Computed properties of LuKF4 (P4/mmm)

This crystal was derived from LaAgF4 (P4/mmm; itself a constructed crystal) by replacing Ag by K, then replacing La by Lu.

Structure relaxed by PBEsol in the program VASP. Also run on that structure: the hybrid HSE06 (VASP). Relaxed separately: the machine-learned potential SevenNet-l3i5 and r2SCAN (VASP).

Computing times, on virtual CPUs of a shared Intel Xeon server
Method | k-points | One run
PBEsol (VASP) | 6×6×4 | 58 s on 1 CPU
r2SCAN (VASP) | 6×6×4 | 90 s on 2 CPUs
HSE03 (VASP) | 4×4×2 | 1.7 min on 8 CPUs
HSE06 (VASP) | 4×4×2 | 1.7 min on 8 CPUs
HSE06+BSE (VASP) | 5×5×3 | 5.3 min on 16 CPUs
SevenNet-l3i5 | n/a | under 1 s on 1 CPU
One run is the wall time to compute the 6-atom cell from scratch, at fixed geometry with those k-points, plus any analysis of its bands, orbitals and charges, which differs between methods. The time of a method with +BSE in its name includes its semilocal bands and screening, but not the run whose gap it borrows.

Optical values are for the mean permittivity over polarisations, from direct transitions, broadened by 0.1 eV or more, and lack excitons, local fields and phonons. They have a k-mesh of their own (14×14×10), which can leave them a few per cent off. For HSE06 they come from the transitions of PBEsol, all moved by the difference between the direct gaps, which can jump by a few tenths of an eV where that gap changes its k-point or its bands. The onset of absorption is not the band gap. In tests on known crystals, it was typically 23% too low in PBEsol and 8% too low in r2SCAN, but 9% too high with the hybrid HSE06. In tests on transparent crystals, the index at 589 nm was typically 11% too high in PBEsol and 6% too high in r2SCAN, and 3 or 4% off with the hybrid HSE06. In tests on known crystals, the index and extinction at 193 nm were typically 0.1 off, and at times 0.6. A method whose gap is too narrow can find absorption in a crystal that is really transparent at that wavelength.

The crystal is tetragonal (P4/mmm). Its primitive cell in extended XYZ format, in Å:
6
Lattice="3.7733 0 0 0 3.7733 0 0 0 6.1555" pbc="T T T"
F 0 1.887 1.836
F 0 1.887 4.319
F 1.887 0 1.836
F 1.887 0 4.319
K 0 0 0
Lu 1.887 1.887 3.078

K has 8 F at 2.63 Å; Lu has 8 F at 2.26 Å.

Property | PBEsol | HSE06 | SevenNet-l3i5 | r2SCAN
Band gap (eV) | 6.02 | 8.49 | n/a | 6.68
Formation energy (eV/atom) | −3.647 | n/a | −3.764 | −3.953
Volume per atom (Å³) | 14.61 | n/a | 14.93 | 14.70
Onset of strong absorption (10 per μm), in eV | 7.78 | 10.20 | n/a | 8.37
Reflectance at 589 nm (%) | 4.9 | 3.9 | n/a | 4.1
Refractive index at 589 nm | 1.57 | 1.49 | n/a | 1.51
Extinction coefficient at 193 nm | 0.02 | 0.00 | n/a | 0.00
Bulk modulus (GPa) | n/a | n/a | 69 | n/a

In PBEsol the gap is indirect; the valence edge is mainly Lu f and F p; the conduction edge is mainly Lu s and F s. Excitons were added by the Bethe-Salpeter equation (HSE06+BSE, in VASP), on PBEsol bands moved rigidly to the gap of HSE06. The equation's k-mesh and limited bands can put its refractive index 5% off, or 10% near the absorption edge. HSE06's gap is often 1 to 3 eV too narrow in a wide-gap crystal, and about 1 eV in a thin film, which puts the excitons too low by as much, and an index up to 15% too high. In HSE06+BSE, the mean refractive index at 589 nm is 1.59.

At 0 K, SevenNet-l3i5 finds no imaginary vibration in a supercell of 48 atoms.